Relaxed structures from a DFT study of Mn at the Σ7 (321)[-111] symmetric tilt grain boundary in fcc Rh

They can include metastable forms and reference structures, such as a clean host or a free molecule. Learned potentials proposed many of the starting structures, and made any amorphous part.

A periodic cell (MnRh143, net moment 1.9 μB), relaxed in r2SCAN with the first 24 atoms held:
144
Lattice="8.7772 -4.1051 0 2.1943 8.2103 0 0 0 24.8754" pbc="T T T"
Rh 4.859 -0.434 0.525
Rh 2.664 3.671 0.525
Rh 9.247 3.671 0.525
Rh 2.851 1.184 0.847
Rh 9.433 1.184 0.847
Rh 7.239 5.289 0.847
Rh 9.316 -1.677 1.377
Rh 7.122 2.428 1.377
Rh 4.928 6.534 1.377
Rh 0.515 -0.152 1.903
Rh 7.097 -0.152 1.903
Rh 4.903 3.953 1.903
Rh 3.806 -0.152 22.973
Rh 1.611 3.953 22.973
Rh 8.194 3.953 22.973
Rh 6.025 -1.676 23.498
Rh 3.831 2.429 23.498
Rh 10.413 2.429 23.498
Rh 8.336 -2.921 24.029
Rh 6.142 1.184 24.029
Rh 3.947 5.289 24.029
Rh 1.568 -0.434 24.351
Rh 8.15 -0.434 24.351
Rh 5.956 3.671 24.351
Rh 7.135 -2.774 2.425
Rh 4.941 1.332 2.425
Rh 2.747 5.437 2.426
Rh 4.927 -1.332 2.947
Rh 2.733 2.774 2.946
Rh 9.317 2.774 2.947
Rh 2.731 0.14 3.41
Rh 9.313 0.139 3.409
Rh 7.118 4.246 3.409
Rh 0.548 1.612 3.937
Rh 7.131 1.614 3.936
Rh 4.937 5.72 3.94
Rh 7.133 -1.028 4.442
Rh 4.937 3.078 4.443
Rh 2.744 7.18 4.448
Rh 4.939 0.433 4.966
Rh 2.744 4.536 4.968
Rh 9.327 4.537 4.967
Rh 4.938 -2.213 5.47
Rh 2.744 1.893 5.467
Rh 9.326 1.89 5.469
Rh 2.739 -0.738 5.959
Rh 9.32 -0.743 5.956
Rh 7.123 3.362 5.952
Rh 0.551 0.739 6.488
Rh 7.135 0.738 6.487
Rh 4.939 4.843 6.492
Rh 7.127 -1.9 6.97
Rh 4.93 2.209 6.975
Rh 2.738 6.313 6.969
Rh 4.936 -0.437 7.476
Rh 2.735 3.666 7.482
Rh 9.32 3.662 7.476
Rh 2.738 1.018 7.997
Rh 9.32 1.018 8.009
Rh 7.126 5.126 8
Rh 9.326 -1.614 8.509
Rh 7.128 2.487 8.505
Rh 4.933 6.591 8.511
Rh 7.131 -0.151 9.022
Rh 0.558 -0.149 9.029
Rh 4.936 3.963 9.036
Rh 7.139 -2.781 9.492
Rh 4.938 1.334 9.499
Rh 2.74 5.433 9.509
Rh 4.935 -1.33 10.016
Rh 2.737 2.782 10.03
Rh 9.325 2.765 10.017
Rh 2.769 0.146 10.541
Rh 7.159 4.25 10.541
Rh 9.359 0.142 10.563
Rh 0.552 1.665 11.05
Rh 7.149 1.664 11.058
Rh 4.945 5.768 11.056
Rh 7.024 -1.184 11.593
Rh 4.837 2.931 11.591
Rh 2.63 7.025 11.59
Rh 5.014 0.435 11.913
Rh 9.396 4.537 11.912
Mn 2.866 4.551 11.951
Rh 1.73 0.438 12.958
Rh 8.303 0.444 12.969
Rh 6.118 4.547 12.965
Rh 1.538 2.947 13.228
Rh 3.73 -1.185 13.28
Rh 8.118 2.925 13.29
Rh 6.047 -2.426 13.817
Rh 3.848 1.675 13.814
Rh 1.66 5.783 13.797
Rh 6.066 0.156 14.335
Rh 3.877 4.253 14.334
Rh 10.458 4.261 14.327
Rh 8.227 -1.325 14.862
Rh 6.029 2.776 14.863
Rh 3.831 6.88 14.852
Rh 1.653 1.34 15.37
Rh 8.238 1.332 15.386
Rh 6.041 5.44 15.384
Rh 3.85 -0.136 15.843
Rh 1.662 3.967 15.83
Rh 8.24 3.967 15.845
Rh 6.037 -1.608 16.371
Rh 3.838 2.492 16.373
Rh 10.424 2.495 16.37
Rh 8.227 -3.076 16.872
Rh 6.031 1.029 16.878
Rh 3.836 5.135 16.877
Rh 1.642 -0.43 17.394
Rh 8.227 -0.431 17.401
Rh 6.03 3.674 17.402
Rh 1.641 2.214 17.899
Rh 8.225 2.213 17.904
Rh 6.032 6.319 17.902
Rh 3.845 0.743 18.386
Rh 1.651 4.846 18.383
Rh 8.234 4.848 18.386
Rh 6.029 -0.739 18.924
Rh 3.834 3.367 18.923
Rh 10.417 3.366 18.92
Rh 8.232 -2.209 19.406
Rh 6.037 1.896 19.408
Rh 3.843 6.004 19.404
Rh 1.648 0.437 19.906
Rh 8.232 0.436 19.908
Rh 6.037 4.542 19.908
Rh 3.842 -1.023 20.433
Rh 1.647 3.081 20.432
Rh 8.231 3.081 20.433
Rh 6.033 -2.491 20.939
Rh 3.838 1.615 20.938
Rh 1.645 5.719 20.937
Rh 6.022 0.142 21.466
Rh 3.828 4.248 21.465
Rh 10.411 4.246 21.464
Rh 8.219 -1.33 21.928
Rh 6.024 2.776 21.928
Rh 3.83 6.881 21.927
Rh 1.649 1.332 22.449
Rh 8.232 1.332 22.449
Rh 6.037 5.438 22.45

A periodic cell (MnRh143, net moment 2.6 μB), relaxed in r2SCAN with the first 24 atoms held:
144
Lattice="8.7772 -4.1051 0 2.1943 8.2103 0 0 0 24.8754" pbc="T T T"
Rh 4.859 -0.434 0.525
Rh 2.664 3.671 0.525
Rh 9.247 3.671 0.525
Rh 2.851 1.184 0.847
Rh 9.433 1.184 0.847
Rh 7.239 5.289 0.847
Rh 9.316 -1.677 1.377
Rh 7.122 2.428 1.377
Rh 4.928 6.534 1.377
Rh 0.515 -0.152 1.903
Rh 7.097 -0.152 1.903
Rh 4.903 3.953 1.903
Rh 3.806 -0.152 22.973
Rh 1.611 3.953 22.973
Rh 8.194 3.953 22.973
Rh 6.025 -1.676 23.498
Rh 3.831 2.429 23.498
Rh 10.413 2.429 23.498
Rh 8.336 -2.921 24.029
Rh 6.142 1.184 24.029
Rh 3.947 5.289 24.029
Rh 1.568 -0.434 24.351
Rh 8.15 -0.434 24.351
Rh 5.956 3.671 24.351
Rh 7.135 -2.77 2.421
Rh 4.94 1.332 2.425
Rh 2.747 5.437 2.424
Rh 4.929 -1.329 2.949
Rh 2.734 2.773 2.947
Rh 9.32 2.778 2.949
Rh 2.73 0.141 3.407
Rh 9.313 0.141 3.41
Rh 7.119 4.247 3.405
Rh 0.546 1.616 3.938
Rh 7.134 1.618 3.923
Rh 4.938 5.716 3.935
Rh 7.132 -1.026 4.443
Rh 4.939 3.076 4.445
Rh 2.748 7.182 4.441
Rh 4.939 0.433 4.968
Rh 2.745 4.538 4.969
Rh 9.327 4.532 4.96
Rh 4.941 -2.21 5.466
Rh 2.746 1.892 5.471
Rh 9.327 1.891 5.469
Rh 2.727 -0.746 5.948
Rh 9.314 -0.74 5.958
Rh 7.127 3.363 5.952
Rh 0.55 0.742 6.488
Rh 7.132 0.738 6.492
Rh 4.945 4.845 6.49
Rh 7.126 -1.893 6.968
Rh 4.938 2.205 6.976
Rh 2.743 6.319 6.971
Rh 4.936 -0.437 7.481
Rh 2.737 3.668 7.476
Rh 9.319 3.669 7.473
Rh 2.747 1.022 7.998
Rh 9.315 1.024 7.996
Rh 7.132 5.146 7.999
Rh 9.319 -1.614 8.503
Rh 7.127 2.496 8.503
Rh 4.936 6.597 8.506
Rh 0.558 -0.142 9.028
Mn 7.136 -0.142 9.041
Rh 4.944 3.964 9.035
Rh 7.137 -2.778 9.49
Rh 4.948 1.332 9.497
Rh 2.745 5.434 9.49
Rh 4.931 -1.335 10.022
Rh 2.726 2.78 10.015
Rh 9.313 2.759 10.017
Rh 2.776 0.153 10.535
Rh 9.353 0.153 10.544
Rh 7.163 4.256 10.539
Rh 0.552 1.676 11.054
Rh 7.141 1.669 11.062
Rh 4.939 5.778 11.064
Rh 7.037 -1.175 11.591
Rh 4.82 2.916 11.6
Rh 2.628 7.027 11.59
Rh 5.019 0.431 11.913
Rh 2.826 4.543 11.917
Rh 9.399 4.54 11.909
Rh 1.727 0.432 12.958
Rh 8.314 0.437 12.966
Rh 6.117 4.534 12.959
Rh 3.731 -1.189 13.281
Rh 1.537 2.917 13.278
Rh 8.126 2.926 13.292
Rh 6.046 -2.432 13.818
Rh 3.851 1.673 13.815
Rh 1.659 5.78 13.819
Rh 6.069 0.151 14.337
Rh 3.874 4.256 14.334
Rh 10.457 4.257 14.333
Rh 8.226 -1.332 14.863
Rh 6.032 2.771 14.862
Rh 3.838 6.878 14.862
Rh 1.655 1.328 15.382
Rh 8.24 1.329 15.386
Rh 6.044 5.434 15.382
Rh 3.853 -0.143 15.845
Rh 1.659 3.962 15.845
Rh 8.241 3.964 15.846
Rh 6.036 -1.614 16.374
Rh 3.842 2.491 16.371
Rh 10.426 2.492 16.373
Rh 8.228 -3.08 16.877
Rh 6.033 1.025 16.878
Rh 3.839 5.129 16.876
Rh 1.644 -0.436 17.402
Rh 8.226 -0.435 17.403
Rh 6.032 3.67 17.402
Rh 1.643 2.209 17.903
Rh 8.226 2.211 17.904
Rh 6.031 6.314 17.904
Rh 3.846 0.74 18.388
Rh 1.652 4.845 18.387
Rh 8.235 4.845 18.387
Rh 6.03 -0.741 18.925
Rh 3.835 3.364 18.924
Rh 10.418 3.364 18.924
Rh 8.232 -2.212 19.408
Rh 6.038 1.894 19.408
Rh 3.844 5.999 19.408
Rh 1.649 0.433 19.91
Rh 8.232 0.434 19.91
Rh 6.038 4.539 19.909
Rh 3.842 -1.026 20.434
Rh 1.648 3.079 20.433
Rh 8.231 3.079 20.434
Rh 6.034 -2.492 20.94
Rh 3.839 1.613 20.939
Rh 1.644 5.717 20.939
Rh 6.022 0.141 21.467
Rh 3.828 4.246 21.466
Rh 10.411 4.246 21.467
Rh 8.219 -1.331 21.929
Rh 6.025 2.775 21.929
Rh 3.83 6.879 21.929
Rh 1.649 1.331 22.45
Rh 8.232 1.331 22.449
Rh 6.038 5.437 22.45

A periodic cell (MnRh143, net moment 1.8 μB), relaxed in r2SCAN with the first 24 atoms held:
144
Lattice="8.7772 -4.1051 0 2.1943 8.2103 0 0 0 24.8754" pbc="T T T"
Rh 4.859 -0.434 0.525
Rh 2.664 3.671 0.525
Rh 9.247 3.671 0.525
Rh 2.851 1.184 0.847
Rh 9.433 1.184 0.847
Rh 7.239 5.289 0.847
Rh 9.316 -1.677 1.377
Rh 7.122 2.428 1.377
Rh 4.928 6.534 1.377
Rh 0.515 -0.152 1.903
Rh 7.097 -0.152 1.903
Rh 4.903 3.953 1.903
Rh 3.806 -0.152 22.973
Rh 1.611 3.953 22.973
Rh 8.194 3.953 22.973
Rh 6.025 -1.676 23.498
Rh 3.831 2.429 23.498
Rh 10.413 2.429 23.498
Rh 8.336 -2.921 24.029
Rh 6.142 1.184 24.029
Rh 3.947 5.289 24.029
Rh 1.568 -0.434 24.351
Rh 8.15 -0.434 24.351
Rh 5.956 3.671 24.351
Rh 7.135 -2.773 2.424
Rh 4.943 1.334 2.423
Rh 2.748 5.439 2.424
Rh 4.928 -1.331 2.947
Rh 2.734 2.776 2.946
Rh 9.316 2.774 2.946
Rh 2.734 0.144 3.411
Rh 9.315 0.142 3.411
Rh 7.12 4.246 3.409
Rh 0.549 1.614 3.935
Rh 7.131 1.615 3.934
Rh 4.937 5.72 3.939
Rh 7.134 -1.029 4.44
Rh 4.938 3.081 4.444
Rh 2.745 7.186 4.436
Rh 4.946 0.435 4.966
Rh 2.745 4.541 4.969
Rh 9.331 4.537 4.969
Rh 4.941 -2.213 5.47
Rh 2.746 1.887 5.463
Rh 9.33 1.894 5.469
Rh 9.322 -0.739 5.949
Rh 2.738 -0.741 5.952
Rh 7.127 3.363 5.954
Rh 0.556 0.74 6.493
Rh 7.128 0.736 6.48
Rh 4.939 4.848 6.495
Rh 7.133 -1.896 6.973
Rh 4.933 2.213 6.972
Rh 2.741 6.313 6.983
Rh 4.938 -0.431 7.472
Rh 2.739 3.672 7.479
Rh 9.328 3.663 7.478
Rh 2.74 1.025 7.997
Rh 9.321 1.024 8.006
Rh 7.129 5.13 8.001
Rh 9.33 -1.597 8.504
Rh 7.139 2.486 8.501
Rh 4.934 6.595 8.507
Rh 0.56 -0.145 9.038
Rh 7.145 -0.141 9.032
Rh 4.941 3.968 9.03
Rh 7.143 -2.773 9.496
Rh 4.948 1.334 9.489
Mn 2.756 5.437 9.482
Rh 4.936 -1.329 10.007
Rh 2.736 2.784 10.012
Rh 9.325 2.777 10.005
Rh 2.776 0.147 10.537
Rh 9.365 0.154 10.54
Rh 7.157 4.263 10.543
Rh 0.559 1.678 11.06
Rh 7.146 1.679 11.055
Rh 4.954 5.795 11.059
Rh 7.013 -1.197 11.604
Rh 4.827 2.921 11.583
Rh 2.638 7.015 11.586
Rh 5.019 0.433 11.91
Rh 2.837 4.541 11.898
Rh 9.41 4.529 11.912
Rh 1.727 0.433 12.958
Rh 8.304 0.431 12.957
Rh 6.108 4.536 12.964
Rh 3.733 -1.182 13.289
Rh 1.535 2.926 13.281
Rh 8.115 2.917 13.279
Rh 6.041 -2.436 13.814
Rh 3.846 1.675 13.812
Rh 1.653 5.773 13.806
Rh 6.062 0.148 14.333
Rh 3.868 4.258 14.339
Rh 10.452 4.253 14.335
Rh 8.222 -1.335 14.86
Rh 6.026 2.769 14.861
Rh 3.833 6.878 14.858
Rh 1.651 1.329 15.38
Rh 8.234 1.328 15.381
Rh 6.041 5.433 15.383
Rh 3.849 -0.142 15.846
Rh 1.654 3.961 15.844
Rh 8.238 3.961 15.845
Rh 6.033 -1.615 16.371
Rh 3.838 2.49 16.371
Rh 10.421 2.489 16.368
Rh 8.224 -3.081 16.876
Rh 6.03 1.024 16.875
Rh 3.835 5.129 16.876
Rh 1.64 -0.437 17.4
Rh 8.223 -0.437 17.401
Rh 6.029 3.668 17.402
Rh 1.64 2.209 17.903
Rh 8.223 2.208 17.902
Rh 6.028 6.314 17.904
Rh 3.843 0.739 18.386
Rh 1.649 4.844 18.386
Rh 8.232 4.844 18.386
Rh 6.027 -0.743 18.923
Rh 3.832 3.363 18.924
Rh 10.415 3.363 18.922
Rh 8.23 -2.212 19.407
Rh 6.036 1.892 19.407
Rh 3.841 5.999 19.407
Rh 1.647 0.433 19.908
Rh 8.23 0.433 19.909
Rh 6.036 4.538 19.909
Rh 3.841 -1.027 20.433
Rh 1.646 3.078 20.433
Rh 8.229 3.078 20.433
Rh 6.032 -2.493 20.939
Rh 3.838 1.612 20.939
Rh 1.643 5.718 20.939
Rh 6.021 0.14 21.466
Rh 3.827 4.245 21.466
Rh 10.41 4.245 21.465
Rh 8.218 -1.331 21.929
Rh 6.024 2.774 21.928
Rh 3.829 6.879 21.929
Rh 1.649 1.331 22.449
Rh 8.231 1.331 22.449
Rh 6.037 5.437 22.45

A periodic cell (MnRh143, net moment 2.2 μB), relaxed in r2SCAN with the first 24 atoms held:
144
Lattice="8.7772 -4.1051 0 2.1943 8.2103 0 0 0 24.8754" pbc="T T T"
Rh 4.859 -0.434 0.525
Rh 2.664 3.671 0.525
Rh 9.247 3.671 0.525
Rh 2.851 1.184 0.847
Rh 9.433 1.184 0.847
Rh 7.239 5.289 0.847
Rh 9.316 -1.677 1.377
Rh 7.122 2.428 1.377
Rh 4.928 6.534 1.377
Rh 0.515 -0.152 1.903
Rh 7.097 -0.152 1.903
Rh 4.903 3.953 1.903
Rh 3.806 -0.152 22.973
Rh 1.611 3.953 22.973
Rh 8.194 3.953 22.973
Rh 6.025 -1.676 23.498
Rh 3.831 2.429 23.498
Rh 10.413 2.429 23.498
Rh 8.336 -2.921 24.029
Rh 6.142 1.184 24.029
Rh 3.947 5.289 24.029
Rh 1.568 -0.434 24.351
Rh 8.15 -0.434 24.351
Rh 5.956 3.671 24.351
Rh 7.135 -2.771 2.422
Rh 4.941 1.335 2.423
Rh 2.747 5.44 2.424
Rh 4.926 -1.328 2.946
Rh 2.733 2.777 2.946
Rh 9.316 2.776 2.946
Rh 2.73 0.145 3.411
Rh 9.313 0.144 3.407
Rh 7.119 4.25 3.407
Rh 0.546 1.616 3.937
Rh 7.13 1.617 3.934
Rh 4.935 5.724 3.937
Rh 7.13 -1.023 4.44
Rh 4.937 3.083 4.441
Rh 2.743 7.188 4.442
Rh 4.937 0.44 4.965
Rh 2.744 4.546 4.964
Rh 9.325 4.544 4.964
Rh 4.937 -2.206 5.466
Rh 2.746 1.903 5.471
Rh 9.328 1.899 5.47
Rh 9.317 -0.735 5.949
Rh 7.123 3.37 5.947
Rh 2.733 -0.736 5.955
Rh 0.551 0.749 6.481
Rh 7.134 0.744 6.483
Rh 4.937 4.852 6.49
Rh 7.124 -1.889 6.969
Rh 4.934 2.218 6.972
Rh 2.735 6.323 6.976
Rh 4.928 -0.431 7.473
Rh 2.732 3.669 7.469
Rh 9.319 3.676 7.472
Rh 2.736 1.03 7.999
Rh 9.322 1.037 8
Rh 7.124 5.136 7.997
Rh 9.322 -1.605 8.505
Rh 7.114 2.496 8.492
Rh 4.925 6.6 8.51
Rh 0.559 -0.136 9.044
Rh 7.141 -0.134 9.027
Rh 4.937 3.975 9.035
Rh 7.139 -2.771 9.49
Rh 4.948 1.342 9.491
Rh 2.738 5.448 9.506
Rh 4.928 -1.324 10.009
Rh 2.732 2.783 10.015
Rh 9.309 2.788 10.005
Rh 2.771 0.154 10.53
Rh 9.363 0.172 10.548
Rh 7.16 4.264 10.533
Rh 0.556 1.685 11.062
Rh 7.14 1.681 11.061
Rh 4.934 5.797 11.066
Rh 7.018 -1.173 11.585
Rh 4.829 2.923 11.59
Mn 2.586 7.039 11.627
Rh 5.012 0.435 11.909
Rh 2.825 4.54 11.921
Rh 9.395 4.55 11.9
Rh 1.746 0.423 12.938
Rh 8.306 0.43 12.963
Rh 6.122 4.534 12.958
Rh 3.743 -1.191 13.286
Rh 1.536 2.912 13.292
Rh 8.137 2.917 13.287
Rh 6.052 -2.441 13.825
Rh 3.863 1.673 13.821
Rh 1.652 5.732 13.852
Rh 6.067 0.142 14.332
Rh 3.876 4.249 14.333
Rh 10.462 4.234 14.314
Rh 3.837 6.872 14.848
Rh 8.229 -1.343 14.862
Rh 6.036 2.765 14.857
Rh 1.656 1.317 15.382
Rh 8.238 1.317 15.388
Rh 6.045 5.428 15.382
Rh 3.853 -0.148 15.848
Rh 8.244 3.954 15.845
Rh 1.659 3.944 15.865
Rh 6.039 -1.621 16.373
Rh 3.845 2.485 16.373
Rh 10.429 2.484 16.373
Rh 8.23 -3.09 16.875
Rh 6.034 1.018 16.878
Rh 3.841 5.126 16.878
Rh 1.644 -0.443 17.401
Rh 8.227 -0.443 17.406
Rh 6.034 3.664 17.401
Rh 1.645 2.202 17.905
Rh 8.227 2.204 17.905
Rh 6.032 6.309 17.904
Rh 3.847 0.734 18.388
Rh 1.653 4.841 18.393
Rh 8.236 4.839 18.386
Rh 6.031 -0.747 18.924
Rh 3.838 3.36 18.925
Rh 10.42 3.36 18.926
Rh 8.233 -2.217 19.408
Rh 6.039 1.89 19.408
Rh 3.845 5.995 19.41
Rh 1.65 0.429 19.91
Rh 8.232 0.43 19.911
Rh 6.039 4.536 19.909
Rh 3.843 -1.029 20.434
Rh 1.649 3.075 20.433
Rh 8.231 3.076 20.434
Rh 6.034 -2.495 20.939
Rh 3.84 1.61 20.939
Rh 1.645 5.715 20.941
Rh 6.023 0.138 21.467
Rh 3.829 4.243 21.467
Rh 10.411 4.244 21.468
Rh 8.219 -1.333 21.929
Rh 6.025 2.773 21.929
Rh 3.83 6.877 21.93
Rh 1.65 1.33 22.449
Rh 8.232 1.331 22.45
Rh 6.038 5.435 22.45

A periodic cell (MnRh143, net moment 2.1 μB), relaxed in r2SCAN with the first 24 atoms held:
144
Lattice="8.7772 -4.1051 0 2.1943 8.2103 0 0 0 24.8754" pbc="T T T"
Rh 4.859 -0.434 0.525
Rh 2.664 3.671 0.525
Rh 9.247 3.671 0.525
Rh 2.851 1.184 0.847
Rh 9.433 1.184 0.847
Rh 7.239 5.289 0.847
Rh 9.316 -1.677 1.377
Rh 7.122 2.428 1.377
Rh 4.928 6.534 1.377
Rh 0.515 -0.152 1.903
Rh 7.097 -0.152 1.903
Rh 4.903 3.953 1.903
Rh 3.806 -0.152 22.973
Rh 1.611 3.953 22.973
Rh 8.194 3.953 22.973
Rh 6.025 -1.676 23.498
Rh 3.831 2.429 23.498
Rh 10.413 2.429 23.498
Rh 8.336 -2.921 24.029
Rh 6.142 1.184 24.029
Rh 3.947 5.289 24.029
Rh 1.568 -0.434 24.351
Rh 8.15 -0.434 24.351
Rh 5.956 3.671 24.351
Rh 7.136 -2.773 2.424
Rh 4.941 1.333 2.425
Rh 2.747 5.437 2.427
Rh 4.929 -1.331 2.946
Rh 2.733 2.772 2.945
Rh 9.315 2.774 2.947
Rh 2.731 0.141 3.407
Rh 9.312 0.139 3.406
Rh 7.12 4.245 3.409
Rh 0.55 1.614 3.939
Rh 7.131 1.613 3.937
Rh 4.942 5.723 3.939
Rh 7.133 -1.027 4.441
Rh 4.939 3.078 4.444
Rh 2.745 7.185 4.441
Rh 2.747 4.545 4.946
Rh 4.939 0.435 4.968
Rh 9.33 4.537 4.965
Rh 4.945 -2.211 5.469
Rh 2.745 1.895 5.47
Rh 9.329 1.89 5.469
Rh 2.736 -0.747 5.951
Rh 9.321 -0.743 5.953
Rh 7.125 3.361 5.953
Rh 0.556 0.74 6.487
Rh 7.137 0.736 6.492
Rh 4.942 4.843 6.491
Rh 7.121 -1.902 6.97
Rh 4.929 2.208 6.976
Rh 2.74 6.311 6.973
Rh 4.931 -0.437 7.475
Rh 2.737 3.671 7.469
Rh 9.325 3.665 7.474
Rh 2.742 1.036 8.007
Rh 9.328 1.017 8.002
Rh 7.134 5.132 7.996
Rh 9.33 -1.611 8.509
Rh 7.13 2.486 8.505
Rh 4.935 6.593 8.504
Rh 0.563 -0.133 9.029
Rh 7.15 -0.15 9.035
Rh 4.939 3.951 9.02
Rh 7.142 -2.778 9.495
Rh 4.945 1.324 9.499
Rh 2.752 5.417 9.494
Rh 4.932 -1.334 10.013
Mn 2.737 2.753 10.047
Rh 9.321 2.767 10.01
Rh 2.767 0.139 10.544
Rh 9.363 0.146 10.547
Rh 7.161 4.248 10.538
Rh 0.558 1.659 11.056
Rh 7.139 1.673 11.059
Rh 4.948 5.755 11.051
Rh 7.016 -1.195 11.594
Rh 4.827 2.928 11.586
Rh 2.632 7.023 11.585
Rh 5.016 0.436 11.913
Rh 2.833 4.539 11.919
Rh 9.402 4.526 11.916
Rh 1.725 0.426 12.963
Rh 8.305 0.429 12.961
Rh 6.118 4.539 12.965
Rh 3.727 -1.189 13.277
Rh 1.528 2.914 13.266
Rh 8.113 2.916 13.282
Rh 6.046 -2.427 13.818
Rh 3.845 1.677 13.813
Rh 1.65 5.779 13.816
Rh 6.064 0.152 14.335
Rh 3.875 4.256 14.34
Rh 10.454 4.257 14.338
Rh 8.223 -1.331 14.864
Rh 6.026 2.773 14.864
Rh 3.832 6.876 14.861
Rh 1.652 1.333 15.38
Rh 8.235 1.332 15.382
Rh 6.042 5.437 15.383
Rh 3.849 -0.141 15.844
Rh 1.657 3.964 15.843
Rh 8.238 3.964 15.846
Rh 6.033 -1.613 16.373
Rh 3.838 2.49 16.372
Rh 10.422 2.491 16.372
Rh 8.225 -3.08 16.878
Rh 6.031 1.026 16.877
Rh 3.836 5.131 16.879
Rh 1.641 -0.434 17.401
Rh 8.224 -0.435 17.403
Rh 6.029 3.671 17.403
Rh 1.64 2.21 17.904
Rh 8.223 2.21 17.904
Rh 6.029 6.316 17.904
Rh 3.843 0.74 18.387
Rh 1.65 4.846 18.387
Rh 8.232 4.846 18.387
Rh 6.028 -0.74 18.925
Rh 3.833 3.364 18.925
Rh 10.416 3.364 18.924
Rh 8.231 -2.211 19.408
Rh 6.036 1.894 19.408
Rh 3.842 6 19.408
Rh 1.648 0.434 19.909
Rh 8.231 0.434 19.91
Rh 6.036 4.54 19.91
Rh 3.841 -1.026 20.434
Rh 1.647 3.079 20.434
Rh 8.229 3.08 20.434
Rh 6.032 -2.492 20.939
Rh 3.838 1.613 20.939
Rh 1.643 5.718 20.939
Rh 6.022 0.141 21.466
Rh 3.827 4.246 21.467
Rh 10.41 4.246 21.466
Rh 8.218 -1.33 21.929
Rh 6.024 2.775 21.929
Rh 3.829 6.88 21.929
Rh 1.649 1.332 22.45
Rh 8.231 1.332 22.45
Rh 6.037 5.437 22.45

A periodic cell (MnRh143, net moment 2.5 μB), relaxed in r2SCAN with the first 24 atoms held:
144
Lattice="8.7772 -4.1051 0 2.1943 8.2103 0 0 0 24.8754" pbc="T T T"
Rh 4.859 -0.434 0.525
Rh 2.664 3.671 0.525
Rh 9.247 3.671 0.525
Rh 2.851 1.184 0.847
Rh 9.433 1.184 0.847
Rh 7.239 5.289 0.847
Rh 9.316 -1.677 1.377
Rh 7.122 2.428 1.377
Rh 4.928 6.534 1.377
Rh 0.515 -0.152 1.903
Rh 7.097 -0.152 1.903
Rh 4.903 3.953 1.903
Rh 3.806 -0.152 22.973
Rh 1.611 3.953 22.973
Rh 8.194 3.953 22.973
Rh 6.025 -1.676 23.498
Rh 3.831 2.429 23.498
Rh 10.413 2.429 23.498
Rh 8.336 -2.921 24.029
Rh 6.142 1.184 24.029
Rh 3.947 5.289 24.029
Rh 1.568 -0.434 24.351
Rh 8.15 -0.434 24.351
Rh 5.956 3.671 24.351
Rh 7.138 -2.772 2.423
Rh 4.944 1.333 2.423
Rh 2.751 5.439 2.424
Rh 4.932 -1.331 2.947
Rh 2.736 2.776 2.947
Rh 9.32 2.774 2.948
Rh 2.736 0.142 3.406
Rh 9.317 0.14 3.405
Rh 7.123 4.245 3.407
Rh 0.554 1.615 3.933
Rh 7.135 1.613 3.934
Rh 4.942 5.718 3.935
Rh 7.141 -1.026 4.444
Rh 4.944 3.078 4.442
Rh 2.753 7.186 4.444
Rh 4.948 0.434 4.964
Rh 2.752 4.54 4.966
Rh 9.335 4.542 4.963
Rh 4.949 -2.214 5.464
Rh 2.751 1.894 5.467
Rh 9.335 1.897 5.455
Rh 2.751 -0.741 5.948
Rh 9.328 -0.741 5.952
Rh 7.134 3.361 5.951
Rh 0.561 0.73 6.477
Rh 7.146 0.738 6.49
Rh 4.951 4.845 6.489
Rh 7.139 -1.893 6.971
Rh 4.943 2.208 6.972
Rh 2.747 6.312 6.97
Rh 4.936 -0.44 7.469
Rh 2.745 3.67 7.477
Rh 9.335 3.667 7.471
Rh 2.75 1.03 7.998
Rh 9.341 1.018 7.997
Rh 7.144 5.13 7.996
Rh 9.341 -1.608 8.501
Rh 7.149 2.484 8.505
Rh 4.955 6.605 8.498
Rh 0.57 -0.143 9.026
Rh 7.164 -0.141 9.042
Rh 4.961 3.963 9.033
Rh 7.159 -2.763 9.491
Rh 4.97 1.324 9.491
Rh 2.77 5.435 9.488
Rh 4.944 -1.331 10.012
Rh 2.751 2.78 10
Rh 9.326 2.775 10
Rh 2.783 0.16 10.535
Rh 7.174 4.26 10.54
Mn 9.351 0.156 10.602
Rh 0.555 1.671 11.037
Rh 7.154 1.687 11.063
Rh 4.959 5.789 11.05
Rh 7.018 -1.197 11.6
Rh 4.827 2.914 11.59
Rh 2.629 7.006 11.589
Rh 5.023 0.428 11.914
Rh 2.848 4.532 11.919
Rh 9.412 4.533 11.918
Rh 1.709 0.433 12.955
Rh 8.264 0.436 12.985
Rh 6.099 4.538 12.96
Rh 3.719 -1.183 13.28
Rh 1.507 2.925 13.262
Rh 8.106 2.923 13.288
Rh 6.034 -2.434 13.818
Rh 3.834 1.678 13.809
Rh 1.64 5.774 13.807
Rh 3.861 4.254 14.349
Rh 10.442 4.253 14.34
Rh 6.035 0.146 14.354
Rh 8.21 -1.335 14.867
Rh 6.016 2.771 14.864
Rh 3.821 6.878 14.86
Rh 1.639 1.332 15.376
Rh 8.223 1.332 15.393
Rh 6.031 5.437 15.381
Rh 3.834 -0.141 15.848
Rh 1.643 3.964 15.843
Rh 8.227 3.964 15.85
Rh 6.022 -1.615 16.379
Rh 3.827 2.491 16.373
Rh 10.412 2.49 16.372
Rh 8.215 -3.082 16.881
Rh 6.018 1.026 16.883
Rh 3.827 5.132 16.879
Rh 1.631 -0.434 17.401
Rh 8.214 -0.436 17.404
Rh 6.02 3.671 17.403
Rh 1.631 2.21 17.902
Rh 8.215 2.211 17.907
Rh 6.02 6.316 17.905
Rh 3.835 0.741 18.39
Rh 1.642 4.845 18.388
Rh 8.225 4.845 18.391
Rh 6.02 -0.741 18.926
Rh 3.826 3.364 18.924
Rh 10.409 3.363 18.925
Rh 8.224 -2.211 19.409
Rh 6.03 1.895 19.41
Rh 3.836 6 19.407
Rh 1.642 0.434 19.91
Rh 8.225 0.434 19.911
Rh 6.03 4.54 19.91
Rh 3.836 -1.026 20.436
Rh 1.642 3.079 20.434
Rh 8.224 3.079 20.436
Rh 6.028 -2.492 20.941
Rh 3.833 1.613 20.94
Rh 1.639 5.718 20.939
Rh 6.019 0.141 21.467
Rh 3.824 4.246 21.466
Rh 10.407 4.246 21.467
Rh 8.216 -1.331 21.93
Rh 6.021 2.774 21.93
Rh 3.827 6.88 21.93
Rh 1.647 1.331 22.45
Rh 8.23 1.331 22.451
Rh 6.035 5.437 22.451
